Relaxed structures from a DFT study of C on Ga's site at the Ga core of the 30° Shockley partial in GaAs (F-43m)

They can include metastable forms and reference structures, such as a clean host or a free molecule. Learned potentials proposed many of the starting structures, and made any amorphous part.

The defect in the dipole's cell (As288CGa287, net moment 1 μB), relaxed in r2SCAN:
576
Lattice="21.4436 -19.6645 0.9696 20.3312 19.6645 -0.8532 0 0 16.0337" pbc="T T T"
As 12.493 9.409 -0.365
Ga 28.731 10.214 -0.281
As 17.193 6.136 -0.188
As 24.15 6.127 -0.152
Ga 19.513 6.945 -0.153
Ga 26.453 6.942 -0.202
As 19.486 9.399 -0.164
As 26.429 9.389 -0.206
Ga 14.82 10.236 -0.247
Ga 21.803 10.211 -0.156
As 14.838 12.707 -0.226
Ga 17.259 3.681 -0.124
Ga 24.214 3.677 -0.1
As 21.804 12.665 -0.119
Ga 17.176 13.501 -0.139
Ga 24.117 13.479 -0.144
As 24.134 15.931 -0.067
As 17.227 15.959 -0.055
Ga 15.216 0.407 0.041
Ga 22.041 0.401 0.042
Ga 19.561 16.784 -0.021
As 12.968 -0.463 0.112
Ga 26.885 -2.841 0.228
Ga 12.992 -2.925 0.278
As 31.664 -3.568 0.39
Ga 10.738 -6.311 0.471
Ga 31.627 -6.061 0.485
As 10.76 -3.903 0.475
As 8.4 -7.018 0.603
Ga 6.104 -2.908 0.733
Ga 34.011 -2.801 0.871
As 6.131 -0.434 0.892
Ga 3.89 0.437 0.981
As 41.142 -0.414 1.092
Ga 38.845 0.422 1.143
As 4.216 2.881 1.213
As 34.157 -0.369 1.323
Ga 6.585 3.678 1.282
As 6.637 6.141 1.374
Ga 34.483 3.763 1.526
As 34.529 6.196 1.547
Ga 8.982 6.929 1.551
Ga 29.931 6.94 1.649
Ga 11.326 10.257 1.611
As 11.428 2.805 1.675
As 32.197 2.972 1.688
As 13.688 6.131 1.715
As 29.909 9.39 1.681
As 9.583 -0.63 1.776
Ga 13.744 3.67 1.791
As 27.629 6.129 1.785
Ga 16.012 6.955 1.797
As 15.993 9.418 1.774
As 22.963 9.393 1.844
Ga 18.32 10.223 1.834
Ga 25.273 10.205 1.808
As 25.267 12.654 1.841
As 30.063 -0.408 1.946
As 18.438 2.859 1.905
As 25.389 2.856 1.902
Ga 20.747 3.674 1.916
Ga 27.68 3.68 1.854
As 20.681 6.127 1.86
Ga 22.992 6.941 1.854
As 18.329 12.681 1.87
Ga 20.652 13.494 1.893
As 23.256 -0.415 2.034
Ga 11.775 0.386 2.048
Ga 25.566 0.408 1.986
As 20.693 15.95 1.977
Ga 23.013 16.776 1.962
As 16.306 -0.42 2.091
Ga 18.596 0.409 2.058
As 18.711 -16.785 2.216
Ga 21.032 -15.957 2.181
As 21.058 -3.681 2.186
Ga 16.419 -2.874 2.207
Ga 23.37 -2.866 2.185
As 21.101 -13.502 2.254
Ga 16.503 -12.664 2.32
Ga 23.425 -12.684 2.266
As 16.508 -10.218 2.338
As 23.451 -10.226 2.29
Ga 18.818 -9.402 2.292
Ga 25.777 -9.413 2.335
As 18.799 -6.951 2.273
As 25.772 -6.954 2.305
Ga 14.166 -6.169 2.343
Ga 21.111 -6.134 2.255
As 14.13 -3.717 2.292
As 28.06 -3.676 2.278
Ga 30.378 -2.823 2.314
Ga 28.096 -6.133 2.375
Ga 9.566 -3.019 2.411
Ga 32.178 0.642 2.413
As 30.448 -10.255 2.478
Ga 11.887 -9.463 2.459
As 11.877 -7.026 2.484
As 32.792 -6.927 2.529
Ga 7.244 -6.207 2.625
As 7.256 -3.763 2.682
Ga 35.132 -6.145 2.755
Ga 7.491 0.397 2.781
As 35.188 -3.688 2.852
Ga 37.541 -2.886 2.944
As 2.78 -0.422 2.974
Ga 0.495 0.422 3.031
As 37.773 -0.434 3.165
Ga 35.504 0.378 3.284
As 7.8 2.819 3.272
As 35.612 2.863 3.475
Ga 10.177 3.587 3.607
As 10.163 6.075 3.585
Ga 33.384 6.998 3.57
As 12.492 9.411 3.643
Ga 31.08 3.844 3.699
As 31.06 6.253 3.684
Ga 12.491 6.933 3.693
Ga 28.753 10.197 3.715
As 14.935 2.853 3.836
As 28.843 2.859 3.841
As 17.189 6.136 3.819
Ga 26.472 6.947 3.8
As 19.487 9.402 3.841
As 26.439 9.395 3.798
Ga 14.823 10.227 3.774
As 14.841 12.692 3.807
As 21.924 2.855 3.93
Ga 17.252 3.678 3.886
Ga 24.225 3.67 3.906
As 24.166 6.124 3.852
Ga 19.509 6.946 3.854
Ga 21.805 10.217 3.851
As 21.813 12.673 3.885
Ga 17.175 13.495 3.884
Ga 24.13 13.492 3.861
As 24.173 15.948 3.932
Ga 22.088 0.404 4.037
Ga 28.911 0.384 3.973
As 17.225 15.951 3.983
Ga 19.556 16.778 4.004
As 12.793 -0.442 4.134
As 19.787 -0.413 4.06
As 26.636 -0.425 4.052
Ga 15.093 0.404 4.061
As 22.17 -16.784 4.179
Ga 17.574 -15.956 4.243
Ga 24.508 -15.958 4.193
As 17.585 -3.687 4.214
As 24.537 -3.692 4.216
Ga 19.886 -2.865 4.18
Ga 26.853 -2.869 4.247
As 17.642 -13.501 4.306
As 24.581 -13.501 4.272
Ga 19.954 -12.681 4.27
Ga 26.918 -12.693 4.338
As 19.97 -10.225 4.294
Ga 22.286 -9.41 4.292
As 15.334 -6.961 4.341
As 22.271 -6.955 4.27
Ga 17.637 -6.138 4.277
Ga 24.59 -6.145 4.293
Ga 12.95 -2.894 4.281
As 13.054 -10.237 4.445
As 26.95 -10.228 4.352
Ga 15.355 -9.407 4.354
As 29.298 -6.936 4.404
As 31.657 -3.583 4.395
Ga 29.284 -9.412 4.457
Ga 10.693 -6.166 4.474
Ga 31.626 -6.069 4.496
As 10.659 -3.705 4.477
As 8.401 -7.017 4.605
Ga 6.166 -2.902 4.734
As 6.361 -0.436 4.83
Ga 34.032 -2.844 4.862
Ga 4.047 0.409 4.939
Ga 32.25 0.643 4.887
As 41.131 -0.422 5.149
Ga 38.845 0.419 5.228
As 4.242 2.867 5.208
As 34.364 -0.433 5.309
Ga 6.602 3.66 5.277
As 6.646 6.128 5.37
Ga 34.508 3.759 5.496
As 32.23 2.966 5.65
As 34.539 6.196 5.551
Ga 8.988 6.921 5.556
Ga 11.325 10.254 5.621
As 11.399 2.798 5.69
As 13.682 6.12 5.726
Ga 29.914 6.988 5.725
As 29.902 9.426 5.725
Ga 13.725 3.654 5.805
Ga 27.673 3.686 5.827
As 27.623 6.138 5.803
Ga 16.008 6.945 5.809
As 15.996 9.407 5.789
As 22.963 9.391 5.848
Ga 18.323 10.215 5.844
Ga 25.273 10.204 5.813
As 25.264 12.651 5.85
As 30.239 -0.357 5.948
As 18.438 2.86 5.91
As 25.382 2.855 5.921
Ga 20.747 3.673 5.921
As 20.682 6.126 5.863
Ga 22.994 6.939 5.854
As 18.34 12.672 5.881
Ga 20.662 13.492 5.901
Ga 18.598 0.409 6.039
As 20.715 15.947 5.983
Ga 23.037 16.781 5.962
As 16.305 -0.417 6.061
As 23.218 -0.42 6.079
Ga 11.593 0.37 6.127
Ga 25.511 0.404 6.057
As 18.708 -16.784 6.233
Ga 21.029 -15.957 6.198
As 21.046 -3.684 6.202
Ga 16.408 -2.869 6.205
Ga 23.356 -2.871 6.201
As 21.103 -13.501 6.267
Ga 16.509 -12.66 6.324
Ga 23.426 -12.681 6.277
As 23.453 -10.224 6.299
Ga 18.817 -9.4 6.304
Ga 25.779 -9.412 6.344
As 25.777 -6.951 6.312
As 18.793 -6.949 6.287
Ga 14.162 -6.152 6.345
Ga 21.104 -6.136 6.268
As 14.115 -3.701 6.284
As 28.074 -3.664 6.283
Ga 30.394 -2.791 6.313
As 16.509 -10.214 6.35
As 11.867 -6.997 6.448
Ga 28.103 -6.127 6.379
As 30.45 -10.263 6.486
Ga 11.882 -9.435 6.45
As 32.786 -6.931 6.542
Ga 7.242 -6.211 6.636
Ga 9.536 -2.972 6.564
As 7.242 -3.772 6.716
Ga 35.123 -6.141 6.78
As 35.16 -3.678 6.891
As 2.857 -0.418 6.937
Ga 7.397 0.402 6.932
Ga 37.512 -2.873 6.967
As 9.57 -0.606 7.035
Ga 0.566 0.417 7.017
As 37.661 -0.412 7.229
As 7.764 2.833 7.298
Ga 35.363 0.461 7.383
As 35.591 2.912 7.497
Ga 10.153 3.582 7.622
As 10.156 6.071 7.599
Ga 33.377 6.997 7.571
As 12.494 9.405 7.649
Ga 31.094 3.689 7.702
As 31.088 6.148 7.698
Ga 12.487 6.927 7.701
Ga 28.733 10.222 7.738
As 14.94 2.846 7.844
As 28.814 2.889 7.847
As 17.193 6.134 7.828
Ga 26.455 6.948 7.808
As 26.43 9.395 7.808
Ga 14.824 10.225 7.784
As 14.847 12.692 7.817
Ga 29.048 0.457 7.931
As 21.912 2.853 7.94
Ga 17.25 3.678 7.893
Ga 24.212 3.675 7.913
As 24.152 6.126 7.863
Ga 19.512 6.943 7.861
As 19.489 9.398 7.851
Ga 21.807 10.212 7.858
As 21.811 12.667 7.896
Ga 17.183 13.493 7.887
Ga 24.124 13.486 7.87
As 24.156 15.94 7.947
As 17.24 15.95 7.978
Ga 19.576 16.779 8.006
As 12.899 -0.437 8.112
As 19.738 -0.413 8.079
As 26.745 -0.409 8.05
Ga 15.161 0.396 8.062
Ga 22.039 0.402 8.062
As 22.193 -16.786 8.179
Ga 24.528 -15.964 8.192
As 17.564 -3.682 8.224
As 24.545 -3.683 8.223
Ga 19.869 -2.865 8.192
Ga 26.862 -2.861 8.247
Ga 17.578 -15.954 8.259
As 17.642 -13.499 8.315
As 24.59 -13.505 8.274
Ga 19.955 -12.68 8.28
Ga 26.927 -12.703 8.339
As 19.973 -10.224 8.303
Ga 22.29 -9.408 8.301
As 22.276 -6.952 8.278
Ga 17.623 -6.135 8.288
Ga 24.596 -6.14 8.3
Ga 12.953 -2.892 8.293
As 26.953 -10.236 8.358
Ga 15.342 -9.405 8.362
As 15.316 -6.955 8.35
As 29.293 -6.941 8.411
As 31.635 -3.584 8.406
As 13.034 -10.222 8.451
Ga 29.284 -9.417 8.464
Ga 10.73 -6.257 8.492
Ga 31.617 -6.07 8.505
As 10.719 -3.85 8.495
As 8.402 -7.009 8.621
Ga 6.129 -2.883 8.749
Ga 33.982 -2.795 8.893
As 6.209 -0.416 8.92
Ga 3.953 0.419 8.991
As 41.181 -0.422 9.138
Ga 38.886 0.411 9.207
As 4.225 2.874 9.228
Ga 6.589 3.671 9.294
As 34.074 -0.347 9.364
As 6.64 6.136 9.389
Ga 34.497 3.762 9.539
As 34.53 6.196 9.558
Ga 8.985 6.922 9.568
Ga 11.329 10.246 9.626
As 11.413 2.794 9.697
As 13.685 6.124 9.732
Ga 29.919 6.972 9.701
As 29.901 9.415 9.72
As 32.211 2.955 9.752
Ga 13.726 3.661 9.806
As 27.619 6.149 9.806
Ga 16.01 6.945 9.817
As 15.997 9.406 9.798
Ga 25.27 10.206 9.823
As 18.429 2.857 9.921
As 25.374 2.859 9.923
Ga 20.739 3.672 9.932
Ga 27.654 3.704 9.85
As 20.677 6.125 9.875
Ga 22.988 6.94 9.867
As 22.961 9.391 9.859
Ga 18.324 10.216 9.853
As 18.339 12.673 9.891
As 25.265 12.653 9.857
Ga 20.661 13.49 9.911
As 9.511 -0.614 9.954
As 30.081 -0.403 10.032
Ga 25.546 0.41 10.031
As 20.71 15.945 9.998
Ga 23.031 16.777 9.978
As 16.271 -0.417 10.114
As 23.243 -0.416 10.067
Ga 11.695 0.364 10.093
Ga 18.569 0.406 10.076
As 18.735 -16.791 10.23
Ga 21.05 -15.96 10.198
As 21.052 -3.682 10.205
Ga 16.399 -2.868 10.227
Ga 23.365 -2.867 10.208
As 21.109 -13.504 10.273
Ga 16.506 -12.665 10.331
Ga 23.432 -12.686 10.282
As 23.453 -10.228 10.307
Ga 18.817 -9.402 10.308
Ga 25.778 -9.417 10.349
As 18.796 -6.95 10.289
As 25.77 -6.958 10.321
Ga 21.108 -6.135 10.273
As 14.104 -3.698 10.307
As 28.047 -3.681 10.294
Ga 30.361 -2.835 10.331
As 16.507 -10.217 10.353
Ga 14.154 -6.15 10.365
Ga 28.093 -6.14 10.386
As 30.45 -10.261 10.496
Ga 11.879 -9.438 10.483
As 11.862 -6.998 10.508
As 32.795 -6.939 10.539
Ga 9.547 -2.966 10.478
Ga 7.239 -6.2 10.642
As 7.252 -3.763 10.708
Ga 32.138 0.675 10.674
Ga 35.124 -6.129 10.781
As 35.167 -3.656 10.881
Ga 7.526 0.393 10.912
Ga 37.533 -2.89 10.963
As 2.824 -0.422 10.994
Ga 0.538 0.418 11.058
As 37.717 -0.435 11.208
Ga 35.436 0.394 11.291
As 7.781 2.833 11.305
As 35.657 2.863 11.462
Ga 10.157 3.58 11.62
As 10.162 6.071 11.607
Ga 33.383 6.988 11.58
Ga 31.064 3.821 11.708
As 31.063 6.232 11.723
Ga 12.489 6.927 11.71
As 12.494 9.406 11.66
Ga 28.742 10.213 11.742
As 28.81 2.896 11.844
As 17.186 6.127 11.838
Ga 26.458 6.956 11.818
As 26.432 9.401 11.817
Ga 14.822 10.226 11.79
As 14.844 12.695 11.818
As 14.924 2.846 11.854
As 21.914 2.855 11.947
Ga 17.244 3.67 11.905
Ga 24.211 3.676 11.922
As 24.156 6.128 11.87
Ga 19.507 6.94 11.872
As 19.487 9.396 11.859
Ga 21.805 10.212 11.868
As 21.814 12.667 11.905
Ga 17.179 13.492 11.898
Ga 24.129 13.487 11.879
Ga 28.918 0.44 11.983
As 17.229 15.948 11.993
As 24.171 15.943 11.957
Ga 19.56 16.776 12.015
As 19.773 -0.417 12.072
As 26.658 -0.411 12.094
Ga 15.063 0.397 12.101
Ga 22.068 0.404 12.055
As 22.184 -16.784 12.198
Ga 24.518 -15.959 12.206
As 17.579 -3.691 12.226
As 24.548 -3.682 12.236
Ga 19.88 -2.869 12.197
As 12.749 -0.44 12.195
Ga 17.616 -15.952 12.25
As 17.647 -13.501 12.318
As 24.587 -13.5 12.289
Ga 19.96 -12.677 12.285
As 19.973 -10.223 12.309
Ga 22.291 -9.405 12.308
As 22.278 -6.95 12.287
Ga 17.633 -6.142 12.294
Ga 24.599 -6.137 12.312
Ga 12.938 -2.887 12.313
Ga 26.867 -2.855 12.269
Ga 26.921 -12.691 12.351
As 26.952 -10.225 12.368
Ga 15.351 -9.413 12.368
As 15.33 -6.966 12.352
As 29.296 -6.937 12.417
As 31.64 -3.626 12.38
As 13.051 -10.246 12.457
Ga 29.284 -9.415 12.474
Ga 10.686 -6.159 12.515
Ga 31.628 -6.107 12.508
As 10.647 -3.698 12.531
As 8.393 -7.007 12.628
Ga 6.16 -2.907 12.754
Ga 33.937 -2.769 12.845
As 6.337 -0.441 12.901
C 32.227 0.702 12.89
Ga 4.039 0.413 12.988
As 41.127 -0.422 13.154
Ga 38.84 0.424 13.232
As 4.239 2.873 13.232
As 33.997 -0.24 13.268
Ga 6.592 3.68 13.294
As 6.644 6.142 13.392
As 32.241 2.674 13.532
Ga 34.511 3.667 13.471
As 34.504 6.123 13.554
Ga 8.987 6.927 13.572
Ga 11.33 10.253 13.637
As 11.379 2.779 13.721
As 13.674 6.11 13.745
Ga 29.908 6.989 13.74
As 29.898 9.424 13.739
As 30.515 -0.198 13.786
Ga 13.717 3.641 13.823
Ga 27.651 3.701 13.841
As 27.613 6.148 13.818
Ga 16.003 6.937 13.826
As 15.993 9.4 13.803
Ga 25.269 10.2 13.834
As 18.438 2.857 13.927
As 25.369 2.859 13.934
Ga 20.745 3.673 13.94
As 20.679 6.126 13.883
Ga 22.989 6.939 13.874
As 22.959 9.39 13.869
Ga 18.321 10.21 13.86
As 25.259 12.647 13.871
As 18.338 12.668 13.896
Ga 20.66 13.487 13.917
As 20.707 15.943 13.998
Ga 23.024 16.778 13.978
As 16.318 -0.425 14.072
As 23.208 -0.422 14.089
Ga 18.604 0.407 14.055
Ga 25.494 0.409 14.073
Ga 21.041 -15.95 14.214
As 21.047 -3.689 14.216
Ga 16.417 -2.877 14.223
Ga 23.358 -2.872 14.218
As 18.72 -16.781 14.251
As 21.109 -13.493 14.283
Ga 16.485 -12.702 14.335
Ga 23.433 -12.669 14.292
As 23.466 -10.208 14.316
Ga 18.807 -9.418 14.318
As 18.79 -6.963 14.3
As 25.808 -6.915 14.329
Ga 21.102 -6.143 14.283
As 14.127 -3.717 14.294
As 28.144 -3.579 14.297
Ga 30.509 -2.716 14.307
Ga 11.618 0.369 14.255
As 16.495 -10.245 14.361
Ga 25.796 -9.387 14.36
Ga 14.169 -6.167 14.361
Ga 28.146 -6.074 14.395
As 30.452 -10.257 14.504
Ga 11.885 -9.457 14.466
As 11.877 -7.023 14.462
As 32.791 -6.931 14.557
Ga 9.529 -3.018 14.637
Ga 7.235 -6.221 14.656
As 7.227 -3.782 14.742
Ga 35.116 -6.101 14.765
As 35.142 -3.616 14.855
Ga 37.505 -2.858 14.96
As 2.826 -0.419 14.959
Ga 0.546 0.422 15.027
Ga 7.332 0.421 14.993
As 37.575 -0.392 15.179
As 9.509 -0.623 15.262
As 7.753 2.845 15.318
Ga 35.261 0.5 15.352
As 35.584 2.928 15.513
Ga 10.148 3.594 15.644
As 10.153 6.079 15.617
Ga 33.378 6.963 15.58
Ga 31.116 3.594 15.658
As 31.103 6.08 15.656
Ga 12.487 6.93 15.719
As 28.81 2.892 15.842
Ga 29.122 0.476 15.886
As 14.948 2.849 15.86
As 26.787 -0.395 16.014
As 21.915 2.853 15.958
As 19.745 -0.417 16.091
As 22.187 -16.783 16.201
Ga 24.52 -15.954 16.209
As 17.574 -3.693 16.238
As 24.564 -3.673 16.235
Ga 19.875 -2.869 16.207
Ga 17.578 -15.948 16.27
As 17.635 -13.496 16.331
As 24.588 -13.497 16.292
Ga 19.952 -12.677 16.293
As 19.974 -10.222 16.318
Ga 22.292 -9.403 16.316
As 22.284 -6.947 16.292
Ga 17.627 -6.146 16.303
Ga 24.606 -6.13 16.315
Ga 26.924 -12.691 16.358
As 26.955 -10.223 16.377
Ga 15.343 -9.426 16.374
As 15.323 -6.974 16.363
As 29.302 -6.924 16.43
As 13.038 -10.254 16.459
Ga 29.287 -9.405 16.478
